Relaxed crystal structures

KScSeS (R3m), relaxed in HSE06+D3:
{"group": "R3m", "cell": {"a": 3.835, "c": 21.841}, "sites": [["K", "3a", 0, 0, 0], ["Sc", "3a", 0, 0, 0.5062], ["S", "3a", 0, 0, 0.235], ["Se", "3a", 0, 0, 0.7699]]}

SrCaSeS (R3m), relaxed in HSE06+D3:
{"group": "R3m", "cell": {"a": 4.157, "c": 20.411}, "sites": [["Sr", "3a", 0, 0, 0], ["Ca", "3a", 0, 0, 0.5059], ["S", "3a", 0, 0, 0.2488], ["Se", "3a", 0, 0, 0.7576]]}

BaSrTeSe (R3m), relaxed in HSE06+D3:
{"group": "R3m", "cell": {"a": 4.615, "c": 22.714}, "sites": [["Ba", "3a", 0, 0, 0], ["Sr", "3a", 0, 0, 0.51], ["Se", "3a", 0, 0, 0.251], ["Te", "3a", 0, 0, 0.7596]]}

CsScSe2 (R3m), relaxed in r2SCAN:
{"group": "R3m", "cell": {"a": 4.033, "c": 24.986}, "sites": [["Sc", "3a", 0, 0, 0], ["Cs", "3a", 0, 0, 0.1683], ["Se", "3a", 0, 0, 0.3923], ["Se", "3a", 0, 0, 0.6079]]}

RbYSeS (R3m), relaxed in HSE06+D3:
{"group": "R3m", "cell": {"a": 4.065, "c": 23.006}, "sites": [["Rb", "3a", 0, 0, 0], ["Y", "3a", 0, 0, 0.5053], ["S", "3a", 0, 0, 0.2341], ["Se", "3a", 0, 0, 0.769]]}
